Relaxed surfaces of BeAlB4 (P6/mmm)

Miller indices refer to the conventional cell with roughly a = 3.0 Å, c = 6.0 Å. A slab's termination, or an adsorbate's site, needn't be the most stable one. Unless it was free, the lattice is the bulk crystal's, which may come from another functional.

A (0001) slab (6 Al, 24 B and 6 Be atoms), relaxed in r2SCAN with the first 22 atoms held:
36
Lattice="2.9547 0 0 0 5.1177 0 0 0 32.4573" pbc="T T F"
B 1.477 0.853 11.672
B 0 1.706 11.672
B 0 3.412 11.672
B 1.477 4.265 11.672
Be 0 0 13.139
Be 1.477 2.559 13.139
B 1.477 0.853 14.606
B 0 1.706 14.606
B 0 3.412 14.606
B 1.477 4.265 14.606
Al 0 0 16.229
Al 1.477 2.559 16.229
B 1.477 0.853 17.851
B 0 1.706 17.851
B 0 3.412 17.851
B 1.477 4.265 17.851
Be 0 0 19.318
Be 1.477 2.559 19.318
B 1.477 0.853 20.785
B 0 1.706 20.785
B 0 3.412 20.785
B 1.477 4.265 20.785
Be 0 0 7.627
B 1.477 0.872 8.441
B 0 1.72 8.395
B 0 3.398 8.395
B 1.477 4.245 8.441
Al 1.477 2.559 10.006
Al 0 0 10.14
Al 1.477 2.559 22.317
Al 0 0 22.452
B 0 1.687 24.017
B 0 3.431 24.017
B 1.477 0.839 24.063
B 1.477 4.279 24.063
Be 1.477 2.559 24.83

A (0001) slab (3 Al, 12 B and 3 Be atoms), relaxed in r2SCAN with the first 9 atoms held:
18
Lattice="2.9547 0 0 -1.4774 2.5589 0 0 0 30.99" pbc="T T F"
B 1.477 0.853 11.672
B 0 1.706 11.672
Be 0 0 13.139
B 1.477 0.853 14.606
B 0 1.706 14.606
Al 0 0 16.229
B 1.477 0.853 17.851
B 0 1.706 17.851
Be 0 0 19.318
Be 0 0 7.237
B 1.477 0.853 8.311
B 0 1.706 8.311
Al 0 0 10.09
B 1.477 0.853 20.744
B 0 1.706 20.744
Al 0 0 22.456
B 1.477 0.853 23.945
B 0 1.706 23.945
